Relaxed structures from a DFT study of an As dangling bond (backed by two Ga) near the interface of Al2O3 on As-terminated GaAs(001)

They can include metastable forms and reference structures, such as a clean host or a free molecule. Learned potentials proposed many of the starting structures, and made any amorphous part.

A reaction's end (Al56As56Ga48H5O79, net moment 1 μB), relaxed in HSE06:
244
Lattice="11.3358 0 0 0 11.3358 0 -0.0883 -0.3394 31.3893" pbc="T T T"
As 9.621 3.456 0.018
As 3.619 3.506 0.259
As 1.094 6.489 0.257
As 7.552 7.319 0.314
As 0.861 0.393 0.384
H 0.029 5.437 0.517
As 10.336 10.024 0.558
As 4.856 10.145 0.742
As 6.553 0.569 0.923
Ga 8.574 5.27 1.369
Ga 11.156 2.516 1.603
Ga 5.371 2.667 1.739
Ga 2.695 5.257 1.678
Ga 0.028 8.048 1.787
Ga 5.889 8.159 1.867
Ga 2.749 11.005 1.876
Ga 8.568 10.924 2.073
As 7.067 3.961 2.974
As 4.224 6.723 3.026
As 1.306 3.835 3.135
As 9.827 6.662 3.096
As 1.429 9.464 3.225
As 4.115 1.153 3.264
As 9.93 1.153 3.273
As 7.131 9.522 3.439
Ga 8.394 2.556 4.546
Ga 5.636 5.306 4.467
Ga 11.254 5.276 4.533
Ga 2.853 8.05 4.592
Ga -0.013 10.95 4.601
Ga 5.587 11.021 4.637
Ga 2.694 2.523 4.661
Ga 8.534 8.019 4.693
As 1.353 1.03 6.049
As 7.035 1.102 5.994
As 4.21 3.931 5.966
As 9.834 3.906 5.999
As 1.377 6.661 5.97
As 7.008 6.659 6.016
As 4.194 9.541 6.005
As 9.923 9.525 6.024
Ga 5.601 2.5 7.396
Ga 11.241 2.454 7.408
Ga 2.788 5.294 7.422
Ga 8.429 5.278 7.444
Ga 0 8.099 7.408
Ga 5.618 8.129 7.407
Ga 2.782 10.948 7.443
Ga 8.457 10.967 7.383
As 9.846 1.037 8.834
As 4.212 1.058 8.813
As 1.353 3.857 8.811
As 4.193 6.729 8.832
As 9.876 6.709 8.81
As 1.374 9.514 8.845
As 7.039 9.552 8.805
As 7.01 3.871 8.851
Ga 2.78 2.455 10.232
Ga 5.609 5.318 10.243
Ga 11.263 5.266 10.225
Ga 8.45 8.12 10.214
Ga 11.262 10.922 10.226
Ga 5.636 10.985 10.226
Ga 8.422 2.445 10.252
Ga 2.782 8.118 10.277
As 1.365 0.995 11.603
As 4.192 3.905 11.637
As 1.348 6.659 11.649
As 4.224 9.567 11.637
As 7.039 1.034 11.693
As 9.803 3.898 11.655
As 7.058 6.706 11.659
As 9.823 9.525 11.656
Ga 11.237 2.409 12.937
Ga 5.646 2.536 13.047
Ga 11.203 8.038 13.017
Ga 5.662 8.165 13.028
Ga 2.769 5.272 13.099
Ga 8.434 10.924 13.13
Ga 2.809 10.97 13.061
Ga 8.399 5.286 13.167
As 1.351 9.421 14.331
As 9.872 1.065 14.44
As 4.204 1.159 14.407
As 1.293 3.76 14.368
As 4.264 6.758 14.432
As 6.991 3.872 14.621
As 9.852 6.689 14.589
As 6.974 9.538 14.575
Ga 0.086 10.982 15.677
Ga 2.803 8.132 15.826
Ga 2.714 2.452 15.882
Ga 11.172 5.019 15.869
Ga 5.57 11.127 15.877
Ga 8.493 2.416 15.997
Ga 5.434 5.266 15.993
Ga 8.375 8.09 16.021
As 1.882 6.041 16.934
As 9.894 9.709 17.082
As 3.625 10.084 17.082
As 1.75 0.504 17.22
As 7.129 0.926 17.402
As 3.61 4.301 17.368
As 10.08 3.565 17.451
As 7.002 6.632 17.526
H 6.202 2.093 17.717
H 3.42 1.341 18.381
H 1.468 6.35 18.355
Al 8.699 5.188 18.607
O 4.207 1.019 18.838
Al 4.318 10.533 19.434
Al 10.081 9.902 19.475
O 9.717 6.131 19.7
Al 6.373 7.494 19.733
O 5.054 8.81 19.932
O 10.925 8.381 19.975
O 8.495 10.202 20.112
O 8.219 4.305 20.163
O 2.227 7.551 20.233
O 2.612 10.426 20.191
O 5.591 0.17 20.416
O 2.659 2.086 20.442
O 5.482 3.284 20.438
Al 1.242 9.16 20.405
O 0.096 10.71 20.422
Al 4.463 1.757 20.468
O 5.12 6.327 20.459
Al 7.347 0.074 20.584
Al 1.494 0.646 20.559
O 8.265 1.601 20.645
O 0.231 2.008 20.684
O 0.349 4.699 20.671
Al 3.946 7.657 20.668
Al 7.232 3.065 20.838
O 2.838 4.76 20.841
Al 1.556 5.976 20.827
O 7.749 7.807 20.808
Al 9.611 7.451 20.911
Al 1.512 3.335 21.023
Al 9.877 4.781 20.962
Al 4.592 4.739 21.137
Al 9.982 1.688 21.367
Al 7.905 9.14 22.043
O 9.694 3.304 22.127
O 9.716 6.089 22.189
O 9.652 8.885 22.192
O 1.096 9.114 22.178
O 4.421 1.696 22.319
O 7.379 10.83 22.311
O 1.765 0.622 22.389
O 3.775 7.78 22.419
Al 10.955 10.138 22.44
O 1.328 6.431 22.545
O 10.171 0.413 22.557
O 7.014 2.923 22.622
O 4.851 4.549 22.862
O 1.473 3.494 22.95
Al 2.096 7.97 23.028
Al 3.438 0.426 23.052
O 4.114 10.249 23.134
O 6.669 8.467 23.233
Al 4.934 8.811 23.319
Al 5.427 2.641 23.416
Al 8.56 3.075 23.46
Al 1.387 1.845 23.638
Al 1.312 5.115 23.732
Al 7.561 0.229 23.902
Al 9.535 5.952 23.919
O 11.224 10.327 24.233
O 8.677 1.57 24.294
O 6.033 0.937 24.406
O 8.492 4.53 24.396
O 2.802 1.193 24.539
O 8.763 7.408 24.497
Al 10.096 0.422 24.586
Al 4.604 5.062 24.601
O 2.774 5.631 24.606
O 0.006 1.81 24.669
O 11.098 5.401 24.676
O 2.066 8.482 24.7
O 8.709 10.425 24.681
O 4.968 3.33 24.95
Al 6.723 7.66 24.891
O 4.925 8.236 24.988
O 6.285 5.933 25.062
Al 9.136 8.879 25.409
Al 0.794 9.513 25.434
Al 3.487 9.027 25.833
Al 7.504 4.896 25.863
Al 5.616 0.381 26.032
O 4.265 10.604 26.034
Al 2.877 0.558 26.209
O 7.575 8.513 26.311
O 10.752 8.739 26.334
Al 0.011 1.994 26.448
Al 2.742 6.049 26.391
O 1.929 10.358 26.407
O 10.335 0.527 26.544
O 4.145 5.036 26.497
Al 10.83 5.135 26.509
O 8.995 5.622 26.633
Al 4.741 3.391 26.726
O 4.479 1.537 26.865
O 1.738 1.879 26.853
O 7.002 0.077 26.951
O 10.638 3.481 27.003
O 6.556 3.838 26.98
O 1.148 5.628 26.979
O 3.169 7.695 26.988
Al 7.72 8.4 28.033
Al 11.128 8.685 28.145
Al 10.352 0.323 28.305
O 3.76 3.158 28.439
Al 8.841 5.653 28.408
O 7.433 6.736 28.517
Al 1.775 2.378 28.59
O 9.416 8.609 28.646
Al 6.956 0.149 28.663
O 11.238 1.777 28.739
O 10.561 5.52 28.673
O 1.054 7.627 28.716
O 0.209 10.342 28.689
Al 4.464 1.407 28.765
Al 6.812 3.581 28.75
Al 2.972 7.717 28.776
O 8.475 4.032 28.898
Al 1.061 5.749 28.916
O 5.16 -0.229 29.015
O 6.247 1.94 29.016
O 8.819 0.024 29.132
O 2.686 0.894 29.094
Al 10.58 3.542 29.063
O 2.924 5.912 29.097
O 1.09 3.906 29.157
O 7.122 9.546 29.249
O 4.856 7.8 29.3
O 5.663 4.866 29.417
O 2.957 9.436 29.39
Al 3.907 4.496 29.642
Al 1.769 10.753 29.565
Al 4.771 9.555 29.743
Al 6.11 6.574 29.755
Al 8.811 9.745 29.972
H 6.843 0.406 30.859

A reaction's end (Al56As56Ga48H3O78, net moment 1 μB), relaxed in HSE06:
241
Lattice="11.3358 0 0 0 11.3358 0 -0.0883 -0.3394 31.3893" pbc="T T T"
As 9.626 3.476 0.029
As 3.626 3.527 0.258
As 1.109 6.517 0.253
As 7.552 7.336 0.302
As 0.862 0.402 0.375
H 0.044 5.463 0.508
As 10.33 10.038 0.55
As 4.856 10.161 0.738
As 6.555 0.586 0.916
Ga 8.578 5.295 1.383
Ga 11.163 2.537 1.616
Ga 5.378 2.688 1.747
Ga 2.705 5.28 1.682
Ga 0.035 8.07 1.794
Ga 5.897 8.18 1.871
Ga 2.751 11.024 1.883
Ga 8.573 10.947 2.076
As 7.075 3.981 2.994
As 4.233 6.746 3.043
As 1.319 3.859 3.149
As 9.837 6.686 3.113
As 1.434 9.487 3.243
As 4.124 1.172 3.277
As 9.939 1.172 3.286
As 7.139 9.544 3.446
Ga 5.648 5.332 4.494
Ga 8.409 2.579 4.574
Ga 11.269 5.302 4.557
Ga 2.865 8.078 4.617
Ga -0.002 10.978 4.63
Ga 2.71 2.548 4.683
Ga 8.545 8.049 4.716
Ga 5.602 11.045 4.661
As 7.051 1.124 6.028
As 9.852 3.932 6.031
As 4.224 3.957 5.999
As 1.392 6.689 6.002
As 7.024 6.687 6.046
As 4.211 9.567 6.039
As 1.369 1.06 6.081
As 9.933 9.555 6.057
Ga 5.62 2.529 7.435
Ga 0.014 8.132 7.445
Ga 8.475 10.997 7.436
Ga 11.263 2.487 7.455
Ga 2.807 5.324 7.464
Ga 8.45 5.31 7.482
Ga 5.639 8.16 7.452
Ga 2.803 10.981 7.483
As 4.233 1.091 8.863
As 9.872 1.069 8.89
As 1.374 3.893 8.868
As 7.034 3.899 8.892
As 9.894 6.745 8.856
As 4.215 6.759 8.882
As 1.391 9.546 8.885
As 7.06 9.578 8.866
Ga 2.805 2.488 10.295
Ga 8.449 2.486 10.312
Ga 5.637 5.345 10.295
Ga 11.287 5.316 10.284
Ga 2.801 8.156 10.326
Ga 8.48 8.151 10.286
Ga 5.657 11.022 10.289
Ga 11.294 10.954 10.289
As 1.395 1.029 11.679
As 4.222 3.94 11.705
As 9.832 3.948 11.716
As 1.375 6.706 11.72
As 7.082 6.726 11.727
As 4.226 9.611 11.696
As 9.86 9.561 11.73
As 7.074 1.067 11.755
Ga 11.257 2.453 13.002
Ga 5.678 2.565 13.115
Ga 11.248 8.089 13.113
Ga 5.675 8.206 13.064
Ga 2.795 5.312 13.169
Ga 2.832 11.009 13.165
Ga 8.482 10.975 13.215
Ga 8.435 5.321 13.26
As 1.347 3.773 14.441
As 9.937 1.112 14.53
As 4.265 1.189 14.515
As 4.284 6.813 14.501
As 1.356 9.499 14.477
As 7 9.548 14.603
As 7.027 3.873 14.711
As 9.891 6.741 14.68
Ga 11.216 5.044 15.914
Ga 2.822 8.181 15.92
Ga 0.087 11.019 15.897
Ga 2.788 2.501 15.997
Ga 5.477 5.305 16.03
Ga 5.683 11.156 15.962
Ga 8.525 2.413 16.126
Ga 8.475 8.227 16.105
As 1.924 6.064 17.002
As 3.681 10.214 17.152
As 9.525 10.172 17.155
As 1.844 0.61 17.404
As 3.685 4.351 17.441
As 10.137 3.587 17.515
As 7.046 6.673 17.514
As 7.235 0.82 17.56
H 1.452 6.326 18.415
Al 8.707 5.202 18.596
Al 10.032 9.851 19.436
Al 4.233 10.258 19.498
O 9.739 6.113 19.699
Al 6.388 7.39 19.732
O 10.893 8.338 19.944
O 5.054 8.722 20.008
O 5.302 0.281 20.088
O 8.416 10.123 20.141
O 8.194 4.334 20.156
O 2.227 7.483 20.246
O 2.566 10.302 20.179
Al 7.278 0.127 20.257
O 2.727 1.984 20.27
Al 1.481 0.568 20.419
O 5.477 3.244 20.418
Al 1.185 9.071 20.4
O 0.061 10.653 20.419
O 5.122 6.254 20.462
O 8.271 1.596 20.567
Al 4.445 1.787 20.57
O 0.262 1.958 20.615
O 0.36 4.628 20.631
Al 3.936 7.549 20.71
Al 7.248 3.057 20.796
O 2.844 4.675 20.819
Al 1.553 5.901 20.804
O 7.74 7.746 20.796
Al 9.889 4.759 20.929
Al 9.588 7.422 20.92
Al 1.534 3.261 20.95
Al 4.595 4.689 21.137
Al 9.989 1.662 21.295
Al 7.875 9.244 21.858
O 9.7 3.271 22.07
O 9.608 8.899 22.148
O 7.206 10.922 22.109
O 9.741 6.058 22.177
O 1.057 9.046 22.172
O 1.779 0.618 22.287
O 4.403 1.699 22.343
O 3.768 7.723 22.443
Al 10.933 10.12 22.391
O 10.154 0.403 22.504
O 1.332 6.365 22.519
O 7.011 2.907 22.578
O 1.479 3.44 22.895
O 4.851 4.519 22.854
Al 3.412 0.394 23.023
Al 2.076 7.912 23.018
O 4.139 10.242 22.959
O 6.684 8.529 23.169
Al 4.943 8.814 23.271
Al 5.452 2.616 23.433
Al 8.564 3.065 23.409
Al 1.347 1.794 23.572
Al 7.518 0.23 23.735
Al 1.312 5.054 23.708
Al 9.537 5.933 23.901
O 8.642 1.551 24.221
O 11.203 10.326 24.192
O 6.02 0.938 24.358
O 8.487 4.511 24.361
Al 10.049 0.411 24.53
O 2.747 1.135 24.496
O 8.758 7.393 24.459
O -0.027 1.794 24.615
Al 4.607 5.053 24.589
O 2.765 5.597 24.588
O 8.659 10.42 24.555
O 11.1 5.363 24.651
O 2.062 8.481 24.672
Al 6.745 7.671 24.817
O 4.974 3.321 24.947
O 4.934 8.246 24.94
O 6.288 5.939 25.018
Al 9.123 8.894 25.331
Al 0.784 9.518 25.398
Al 7.499 4.895 25.831
Al 3.488 9.008 25.803
O 4.254 10.601 25.947
Al 5.616 0.37 25.99
Al 2.863 0.544 26.18
O 7.582 8.523 26.26
O 10.733 8.752 26.288
Al -0.011 1.979 26.394
Al 2.74 6.031 26.375
O 1.923 10.342 26.387
O 10.307 0.516 26.505
O 4.155 5.035 26.476
Al 10.827 5.115 26.486
O 8.994 5.611 26.6
Al 4.742 3.386 26.721
O 4.464 1.518 26.83
O 1.714 1.863 26.819
O 6.986 0.061 26.926
O 10.628 3.462 26.968
O 6.56 3.84 26.96
O 1.144 5.612 26.954
O 3.174 7.682 26.96
Al 7.724 8.403 27.985
Al 11.122 8.686 28.104
Al 10.335 0.315 28.273
O 3.777 3.155 28.413
Al 8.836 5.649 28.377
O 7.432 6.739 28.485
Al 6.945 0.133 28.639
Al 1.73 2.356 28.561
O 10.556 5.51 28.644
O 9.415 8.605 28.616
Al 4.454 1.399 28.737
O 11.215 1.769 28.723
Al 6.813 3.576 28.732
O 1.046 7.621 28.673
O 0.2 10.341 28.66
Al 2.965 7.71 28.753
O 8.48 4.026 28.878
Al 1.055 5.739 28.888
O 5.146 -0.238 28.995
O 6.242 1.931 28.983
O 8.807 0.015 29.108
O 2.67 0.892 29.066
Al 10.56 3.538 29.057
O 1.077 3.895 29.133
O 2.917 5.901 29.062
O 7.118 9.537 29.213
O 4.844 7.796 29.29
O 5.669 4.868 29.398
O 2.943 9.43 29.373
Al 3.911 4.493 29.622
Al 1.755 10.749 29.552
Al 6.114 6.579 29.736
Al 4.754 9.551 29.737
Al 8.804 9.73 29.951
H 6.843 0.416 30.85
